Relaxed surfaces of Zn3Cu4As2 (I4/mmm)

Miller indices refer to the conventional cell with roughly a = 3.0 Å, c = 28.3 Å. A slab's termination, or an adsorbate's site, needn't be the most stable one. Unless it was free, the lattice is the bulk crystal's, which may come from another functional.

A (001) slab (2 As, 4 Cu and 3 Zn atoms), relaxed in r2SCAN+D4:
9
Lattice="2.8813 0 0 0 2.8813 0 0 0 26.263" pbc="T T F"
As 0 0 7.057
Cu 1.441 1.441 8.677
Zn 0 0 10.206
Cu 1.441 1.441 11.635
Zn 0 0 13.131
Cu 1.441 1.441 14.628
Zn 0 0 16.057
Cu 1.441 1.441 17.586
As 0 0 19.206
